Relaxed structures: amorphous Al39Si35Ba26 oxide

A learned potential made each cell by melting and quenching, and DFT then relaxed it at 0 K.

A cell of the glass, with its volume free (Al16Ba10O62Si14), relaxed in r2SCAN+rVV10:
102
Lattice="11.4782 0 0 0 11.4782 0 0 0 11.4782" pbc="T T T"
Si 5.303 2.145 0.006
Si 5.737 6.294 0.449
Ba 2.257 0.084 0.659
O 6.428 7.782 0.675
O 6.294 10.874 0.677
Ba 8.922 1.7 1.049
O 0.152 8.145 1.276
O 4.971 1.414 1.434
Si 0.189 3.649 1.418
O 1.356 4.723 1.403
Ba 2.574 6.967 1.564
O 8.901 8.971 1.614
O 5.499 5.565 1.905
Al 7.274 8.632 1.904
O 10.163 4.09 1.962
Si 5.617 11.383 2.095
O 0.562 2.282 2.248
Al 10.269 8.266 2.398
Ba 3.713 3.616 2.524
O 4.127 10.908 2.523
O 6.835 0.729 2.91
O 6.364 9.824 2.902
O 1.544 10.673 3.106
Al 9.459 5.109 3.2
O 9.847 6.774 3.201
O 6.793 7.516 3.378
Al 6.266 5.791 3.484
O 7.727 4.788 3.593
O 4.221 8.534 3.693
O 10.74 9.27 3.81
Al 3.203 10.038 3.79
O 2.613 1.721 3.985
Al 1.02 2.345 3.971
Si 5.778 8.692 3.97
Si 0.653 9.951 4.26
Si 6.679 1.285 4.437
O 1.435 4.016 4.387
O 5.26 2.008 4.588
O 7.986 2.193 4.65
O 4.941 5.76 4.581
O 1.872 8.893 4.62
O 9.823 4.546 4.879
O 11.216 2.054 5.101
Al 3.761 1.287 5.156
O 3.729 10.959 5.2
Al 8.17 3.833 5.255
O 1.123 6.374 5.294
O 6.83 0.032 5.494
O 6.308 8.944 5.479
Si 1.593 4.891 5.733
O 0.382 10.743 5.66
Ba 9.878 7.187 5.86
Al 10.742 3.471 5.98
Al 1.83 7.792 5.992
Ba 9.554 0.393 6.105
O 6.971 4.579 6.186
Al 4.324 6.066 6.188
O 3.055 4.793 6.439
Si 6.492 10.222 6.472
O 3.396 7.498 6.587
O 0.456 4.411 6.845
O 3.605 1.333 6.903
O 9.259 3.114 6.87
O 0.5 8.344 7.028
Al 3.665 11.051 7.002
Al 0.777 10.064 7.281
O 7.853 10.036 7.364
O 5.227 10.415 7.417
Si 6.819 5.253 7.644
O 5.432 6.124 7.567
O 2.41 10.203 7.785
O 8.149 6.141 7.981
O 11.099 10.868 8.312
O 8.376 1.077 8.576
Al 9.199 2.602 8.578
Ba 3.72 3.138 8.691
O 6.467 4.05 8.733
O 10.973 2.466 8.825
Al 7.92 10.94 8.928
Ba 3.641 8.097 9.175
Ba 11.133 5.24 9.484
O 6.538 10.239 9.719
O 8.907 3.697 9.91
Si 10.724 10.7 9.874
Ba 7.949 7.831 9.962
O 9.18 10.267 9.968
O 1.805 1.801 10.114
Si 0.244 2.002 10.175
O 5.149 0.959 10.337
Al 7.246 4.031 10.297
O 10.336 7.387 10.48
O 1.494 7.322 10.633
O 0.264 9.691 10.639
O 10.922 0.635 10.732
Si 5.438 10.84 10.723
O 4.049 10.082 10.863
O 6.916 5.537 11.089
Si 0.16 8.092 11.106
O 4.343 6.528 11.193
O 4.272 3.324 11.287
O 6.854 2.675 11.403
O 11.302 3.113 11.353

A cell of the glass, with its volume free (Al16Ba11O63Si14), relaxed in r2SCAN+rVV10:
104
Lattice="11.601 0 0 0 11.601 0 0 0 11.601" pbc="T T T"
O 0.8 4.027 0.079
O 9.072 10.931 0.099
O 0.115 11.135 0.282
O 0.674 6.725 0.493
Ba 8.342 1.617 0.656
Si 4.06 4.018 0.738
Si 3.763 9.365 0.744
O 5.678 4.237 0.981
O 3.183 5.396 1.048
O 3.936 10.966 1.088
O 10.749 8.686 1.167
O 5.291 8.966 1.217
Al 10.349 10.423 1.198
O 2.287 8.965 1.336
Al 5.734 10.753 1.276
Al 9.557 4.861 1.379
Ba 1.913 1.014 1.66
Si 11.396 7.316 1.722
O 3.513 2.964 1.794
O 7.881 5.197 1.84
O 9.974 3.378 2.107
O 10.324 6.22 2.2
Si 6.651 4.237 2.27
O 6.948 11.094 2.393
O 7.132 2.737 2.69
O 9.739 10.878 2.814
Si 1.722 9.013 2.874
O 0.861 7.608 2.976
O 0.823 10.281 3.202
O 11.426 1.269 3.276
Ba 2.629 5.009 3.522
Al 10.62 2.747 3.563
O 5.889 4.846 3.581
Al 8.101 10.657 3.632
O 3.139 9.003 3.676
Al 11.207 11.294 4.082
Al 7.675 2.097 4.257
O 11.598 4.033 4.389
O 8.057 9.05 4.437
O 9.242 2.723 4.674
Ba 9.272 5.58 4.685
O 3.208 11.541 4.681
O 7.712 0.427 4.764
Si 3.551 9.968 4.934
O 1.989 2.575 5.068
Si 5.873 4.346 5.163
O 6.511 2.852 5.358
O 5.057 9.881 5.427
O 10.19 10.517 5.357
O 4.312 4.214 5.516
O 0.557 0.262 5.59
Al 9.368 9.031 5.581
Al 2.124 0.951 5.665
Si 0.859 3.546 5.701
O 10.467 7.667 5.736
O 6.745 5.401 6.01
O 3.433 6.7 5.95
O 2.572 9.289 6.093
O 1.658 4.803 6.308
Ba 5.383 0.641 6.38
Ba 6.251 7.958 6.476
Al 3.333 5.062 6.68
Ba 9.449 0.996 6.845
O 11.477 2.924 6.863
Si 2.783 7.856 6.88
O 10.575 5.361 7.089
O 2.87 0.936 7.233
Al 11.242 6.968 7.156
O 8.626 9.101 7.212
O 1.293 7.532 7.431
Ba 0.445 10.229 7.367
Si 10.602 3.94 7.873
O 9.151 3.291 8.045
O 3.91 8.023 8.031
O 4.028 4.738 8.211
Ba 6.997 4.597 8.538
O 10.533 7.821 8.542
Si 8.928 8.172 8.538
O 7.898 6.938 8.589
Al 2.958 0.478 8.922
O 2.703 10.322 8.906
O 7.563 0.096 9.193
O 4.811 0.647 9.153
O 11.407 4.092 9.266
Al 4.011 9.246 9.252
O 5.682 9.796 9.313
O 10.493 11.348 9.284
Si 3.919 5.241 9.759
Si 6.038 11.342 9.765
O 1.605 0.948 9.923
O 8.665 9.069 9.861
Al 8.947 10.785 9.976
O 2.492 5.975 10.055
O 5.297 6.015 10.071
Al 11.588 0.603 10.456
Ba 0.855 8.716 10.491
O 3.916 3.849 10.715
Si 11.08 3.667 10.811
O 10.722 2.08 10.917
O 3.594 8.758 10.865
Ba 6.816 7.563 11.213
O 9.757 4.539 11.277
O 6.22 11.494 11.363
Al 1.767 5.474 11.564

A cell of the glass, with its volume free (Al14Ba10O59Si14), relaxed in r2SCAN+rVV10:
97
Lattice="11.4133 0 0 0 11.4133 0 0 0 11.4133" pbc="T T T"
Si 8.906 8.265 0.04
O 0.558 2.539 0.053
Ba 5.95 6.771 0.235
O 8.933 9.885 0.478
Si 10.855 1.491 0.615
O 2.208 9.679 0.626
Ba 4.821 10.987 0.635
Ba 7.688 3.321 0.696
O 0.071 0.015 0.75
O 3.331 6.987 1.027
O 11.39 5.483 1.112
O 7.858 0.502 1.322
O 8.231 7.506 1.298
O 2.965 1.583 1.36
Si 8.207 10.445 1.931
O 10.232 1.959 2.035
O 6.766 9.68 1.993
Si 11.255 5.438 2.732
O 6.955 5.516 2.82
Al 3.358 7.256 2.797
Si 2.756 1.757 2.948
Al 8.275 6.72 2.87
O 5.172 7.676 3.112
Ba 0.948 10.176 3.124
O 1.326 5.768 3.243
O 9.991 6.358 3.248
O 1.134 1.688 3.275
O 9.064 10.372 3.268
Si 11.044 2.35 3.38
O 10.971 3.952 3.373
O 3.486 0.401 3.541
O 3.285 3.154 3.491
O 2.386 8.441 3.509
Al 6.356 8.898 3.514
O 3.889 5.696 3.649
Al 2.493 4.68 3.942
Al 5.63 6.094 3.883
O 7.697 7.882 4.079
O 5.723 10.303 4.35
O 10.264 1.656 4.593
Ba 7.748 0.74 4.829
Si 4.526 11.335 4.798
O 5.28 1.264 5.257
O 1.807 4.12 5.428
O 5.864 5.859 5.578
Ba 9.957 8.019 5.588
O 3.602 10.552 5.847
O 0.684 11.187 5.805
Al 10.953 1.043 6.105
Ba 4.144 3.241 6.471
Al 2.169 11.063 6.717
O 0.07 2.533 6.816
Si 0.934 3.941 6.781
O 9.482 0.385 6.884
O 11.227 5.104 7.002
Si 5.822 6.034 7.19
O 8.498 9.373 7.44
O 2.662 1.157 7.451
O 6.49 4.62 7.71
O 6.652 7.334 7.722
O 7.033 0.127 7.814
O 4.34 6.169 7.791
O 0.466 7.768 7.826
O 9.372 6.808 7.91
O 2.114 9.796 7.924
Si 8.594 10.918 7.941
O 1.957 3.943 8.004
Ba 4.545 8.929 8.132
Al 10.995 6.326 8.222
Al 8.153 7.891 8.402
O 5.692 2.364 8.555
Si 1.234 8.772 8.828
Si 6.094 0.834 8.973
O 4.647 0.104 9.136
Al 3.172 1.126 9.082
Ba 10.339 3.185 9.135
Si 6.513 3.745 9.093
O 9.062 11.003 9.442
O 7.936 3.167 9.479
Ba 2.973 5.195 9.817
O 11.363 5.643 9.828
O 2.297 7.906 9.755
O 0.295 9.64 9.805
O 3.281 2.577 10.107
O 7.967 8.14 10.14
O 2.066 0.418 10.313
O 5.79 4.485 10.332
O 6.792 0.683 10.427
O 4.656 8.806 10.808
Al 8.435 0.198 10.953
O 9.587 1.557 11.046
Al 1.089 10.55 11.03
O 9.162 5.095 11.225
Si 10.519 5.923 11.215
Al 2.184 1.935 11.27
O 10.354 7.575 11.259
Al 3.045 8.32 11.33

A cell of the glass, with its volume free (Al16Ba10O62Si14), relaxed in r2SCAN+rVV10:
102
Lattice="11.636 0 0 0 11.636 0 0 0 11.636" pbc="T T T"
O 7.034 8.675 0.01
Al 0.466 2.766 0.094
O 9.381 11.378 0.153
O 3.571 0.62 0.278
Si 3.479 2.246 0.372
Al 9.472 7.104 0.431
Ba 6.99 3.943 0.647
O 4.53 9.991 0.786
O 1.794 9.339 0.887
O 1.979 2.603 0.96
O 10.927 3.521 1.064
O 4.717 2.782 1.214
O 10.641 6.212 1.342
Al 3.407 8.753 1.306
Si 8.548 0.231 1.483
O 7.606 1.503 1.479
Si 7.442 8.931 1.556
O 8.862 8.145 1.778
O 7.625 10.549 1.827
Ba 11.275 9.549 1.888
Si 10.52 4.76 2.027
Ba 5.302 0.396 2.45
O 9.749 0.326 2.597
O 9.021 4.545 2.592
O 6.36 8.384 2.57
O 3.637 8.668 3.043
O 0.014 4.768 3.228
O 1.161 7.46 3.385
Ba 1.167 2.41 3.477
Al 5.225 8.586 3.838
Al 1.312 5.795 3.888
O 3.905 1.99 4.093
O 2.722 4.734 4.079
O 1.523 10.255 4.131
Al 2.213 8.632 4.202
O 9.866 9.876 4.242
Si 9.825 11.458 4.165
Ba 9.791 7.247 4.316
O 11.181 0.55 4.696
Al 4.065 3.729 4.653
O 5.216 7.138 4.722
O 5.641 10.111 4.655
Ba 8.265 3.555 4.752
O 5.636 4.56 4.837
O 8.569 0.608 4.911
O 7.716 6.12 5.276
Si 6.121 6.042 5.42
Al 0.841 11.211 5.38
O 0.653 5.957 5.535
Al 3.591 1.484 5.803
O 2.759 8.192 5.769
O 1.848 1.013 5.983
O 0.391 3.324 5.959
O 9.932 4.949 6.179
Si 5.565 10.628 6.189
O 3.754 3.154 6.3
Si 11.505 4.812 6.341
O 4.273 11.601 6.341
Si 8.289 0.52 6.528
O 6.785 11.609 6.675
Ba 3.004 5.901 6.856
O 0.42 10.498 6.898
O 5.816 6.282 7.037
O 8.508 2.032 7.125
Al 0.993 2.138 7.087
O 5.532 9.373 7.218
O 9.238 11.123 7.299
Ba 2.73 9.727 7.726
O 11.201 1.384 7.843
O 0.413 5.074 7.906
Al 10.874 11.183 7.915
Al 5.554 7.778 7.979
Ba 8.542 6.096 8.053
O 2.014 2.832 8.294
Al 9.718 2.235 8.409
O 10.104 8.05 8.441
O 4.037 7.531 8.798
O 10.068 3.839 9.041
O 6.87 7.791 9.121
Si 11.367 4.75 9.343
O 2.97 5.189 9.522
Ba 7.618 10.319 9.534
Si 2.433 3.678 9.567
O 10.784 10.88 9.629
Si 11.008 7.827 9.727
O 0.934 8.306 9.664
O 9.203 1.334 9.799
O 11.008 6.14 10.028
O 5.466 11.286 10.237
O 0.839 3.878 10.295
Al 3.937 6.522 10.257
O 2.991 10.207 10.254
O 3.412 2.818 10.484
Si 10.294 0.434 10.606
Al 6.808 7.163 10.772
O 5.482 6.046 10.907
Al 2.045 8.856 10.868
O 10.346 8.32 11.138
Si 4.195 10.932 11.105
O 11.531 1.243 11.209
O 8.23 6.219 11.205
O 3.22 7.595 11.489

A cell of the glass, with its volume free (Al16Ba11O63Si14), relaxed in r2SCAN+rVV10:
104
Lattice="11.5101 0 0 0 11.5101 0 0 0 11.5101" pbc="T T T"
Ba 11.335 2.117 0.03
Al 8.856 4.563 0.014
O 8.038 6.091 0.066
Si 7.272 2.057 0.372
O 8.675 1.224 0.519
O 0.474 6.682 0.68
O 6.804 8.277 0.689
O 4.11 8.413 0.716
O 1.317 4.148 0.778
O 9.386 8.201 1.006
Al 11.142 8.152 0.987
Si 8.062 7.286 1.162
O 5.561 10.526 1.343
O 1.946 1.299 1.425
O 9.542 4.092 1.507
Si 5.473 8.931 1.456
O 6.775 2.472 1.9
O 5.634 5.04 1.991
O 11.316 11.421 2.425
Si 1.421 0.276 2.538
O 2.36 10.448 2.534
O 0.178 8.733 2.623
O 7.901 6.815 2.693
Ba 3.68 6.296 2.888
O 5.514 8.263 2.943
Al 6.513 3.924 2.957
Ba 8.723 1.121 3.119
Al 9.777 4.584 3.126
Ba 1.344 3.545 3.223
Ba 4.709 0.424 3.512
Al 1.684 9.171 3.535
Al 10.806 10.057 3.506
O 10.972 5.75 3.623
O 10.427 3.079 3.854
O 8.118 4.286 3.943
Al 6.761 7.414 3.876
O 9.164 10.019 3.915
O 1.66 0.953 4.035
O 5.727 3.205 4.337
O 6.888 11.14 4.291
O 2.902 8.317 4.36
O 3.313 4.19 4.453
O 0.614 10.032 4.767
O 6.038 6.19 4.902
Si 7.852 10.026 4.907
O 7.435 8.48 5.048
O 10.51 0.588 5.072
Si 4.467 3.525 5.325
Al 11.042 6.212 5.307
Al 0.692 0.284 5.37
Al 10.447 2.266 5.383
Si 8.476 4.29 5.59
O 9.473 5.527 5.849
O 3.855 10.774 5.76
Al 3.472 9.06 5.894
O 4.237 2.061 5.973
O 0.826 5.171 6.044
O 11.138 7.834 5.984
O 0.533 2.466 6.097
O 9.001 2.845 6.136
Si 6.039 5.621 6.413
O 7.194 4.453 6.543
O 8.129 10.407 6.496
O 4.723 4.657 6.565
Al 4.354 0.549 6.807
O 4.597 8.083 6.76
Al 0.489 9.232 6.76
Si 0.827 3.82 6.939
O 2.124 8.803 6.948
O 0.817 11.197 7.013
O 5.941 0.246 7.491
Ba 8.959 7.77 7.482
O 2.301 3.643 7.649
O 6.431 6.521 7.702
Ba 2.544 6.507 7.819
Si 7.19 10.739 7.807
O 3.192 0.975 8.126
O 11.187 3.97 8.059
Al 5.534 7.976 8.192
Al 1.526 0.289 8.467
Ba 7.405 2.387 8.497
O 11.386 9.131 8.472
O 6.67 9.318 8.472
Si 2.739 2.533 8.783
O 8.15 11.498 8.845
O 10.199 6.346 8.929
O 1.315 1.869 9.306
Si 10.919 5.015 9.301
O 4.608 7.423 9.582
O 3.858 2.997 9.787
Si 0.761 9.283 9.841
O 1.564 10.729 9.803
O 0.927 5.276 9.921
O 1.967 8.193 9.984
O 10.054 4.11 10.338
Al 3.398 7.683 10.82
O 6.213 1.247 10.994
O 7.544 3.459 11.037
Ba 5.35 4.99 10.982
Ba 8.16 10.373 11.108
Ba 3.854 0.338 11.219
O 11.362 9.303 11.18
O 2.94 6.077 11.443
Si 1.373 5.534 11.502

A cell of the glass, with its volume free (Al16Ba10O62Si14), relaxed in r2SCAN+rVV10:
102
Lattice="11.3884 0 0 0 11.3884 0 0 0 11.3884" pbc="T T T"
O 3.414 1.609 0.083
Al 4.184 6.73 0.351
O 0.779 7.038 0.432
O 0.49 4.252 0.521
O 9.156 3.915 0.744
O 3.131 5.354 0.825
O 5.823 6.588 0.936
O 3.492 8.224 0.918
Al 1.444 5.588 1.198
O 7.02 1.809 1.376
Al 11.386 8.342 1.442
O 3.627 10.837 1.515
Si 3.033 1.003 1.559
O 1.441 1.068 1.642
O 8.002 8.137 1.711
O 1.277 9.493 1.698
Al 8.595 2.633 1.776
O 10.045 1.628 1.948
Si 2.91 9.381 1.87
Ba 5.305 4.019 2.172
Al 6.544 7.387 2.326
O 9.745 10.474 2.335
O 3.792 1.818 2.737
Al 9.044 8.94 2.846
O 1.229 5.52 2.944
O 10.514 7.943 2.88
Si 10.01 0.469 3.135
O 5.676 8.669 3.099
O 8.285 3.419 3.306
Ba 1.053 2.726 3.44
O 6.836 6.024 3.461
O 3.112 9.255 3.492
O 3.583 6.665 3.678
Ba 5.756 11.26 3.654
O 8.68 0.921 3.981
O 11.287 0.501 4.095
Si 2.184 6.063 4.194
Al 4.411 8.167 4.192
O 8.328 9.26 4.41
Si 8.68 2.489 4.593
Ba 10.012 5.907 4.717
Ba 0.703 9.54 4.7
O 5.182 4.506 4.957
Si 6.274 5.716 4.959
O 2.453 4.75 5.131
O 1.321 7.072 5.108
O 10.068 3.016 5.241
O 5.539 7.089 5.445
O 7.39 2.33 5.519
O 4.651 9.297 5.644
O 7.509 5.329 5.948
O 10.135 8.125 5.946
Si 8.798 8.99 5.954
Al 3.859 4.285 6.111
O 4.313 0.586 6.238
O 2.937 2.806 6.638
O 9.191 10.476 6.643
Al 5.824 8.377 6.727
O 7.551 8.44 6.822
Al 4.116 10.381 6.899
Al 6.994 2.316 7.145
Si 4.105 1.852 7.218
O 5.373 2.849 7.234
Ba 0.38 2.301 7.324
O 2.491 9.99 7.408
Al 7.884 5.071 7.625
Ba 2.081 7.172 7.551
O 4.075 5.181 7.657
O 9.553 5.528 7.686
O 7.242 0.688 7.812
O 5.485 10.051 7.941
O 4.856 7.617 7.965
Si 8.704 11.203 7.972
O 8.071 3.334 8.129
O 9.718 0.991 8.388
O 0.674 4.793 8.422
Si 5.049 6.154 8.581
O 3.814 1.472 8.746
O 6.639 5.769 8.655
Si 10.743 5.648 8.761
O 11.126 7.207 8.924
O 1.108 0.285 9.012
Si 2.046 10.375 8.976
Al 6.479 10.932 9.017
O 8.118 10.25 9.183
Al 9.03 2.363 9.281
O 1.356 9.035 9.557
O 3.388 10.474 9.879
Ba 3.067 3.815 10.028
O 4.302 6.213 10.024
O 10.508 2.88 10.064
Al 4.047 0.603 10.239
O 10.05 5.399 10.261
Al 0.266 8.006 10.358
O 5.839 0.426 10.455
O 8.038 1.682 10.468
Ba 8.12 7.565 10.625
O 5.646 3.088 10.887
Si 6.597 1.857 11.161
Si 10.433 4.086 11.183
Ba 11.142 0.149 11.313
O 10.473 8.827 11.359
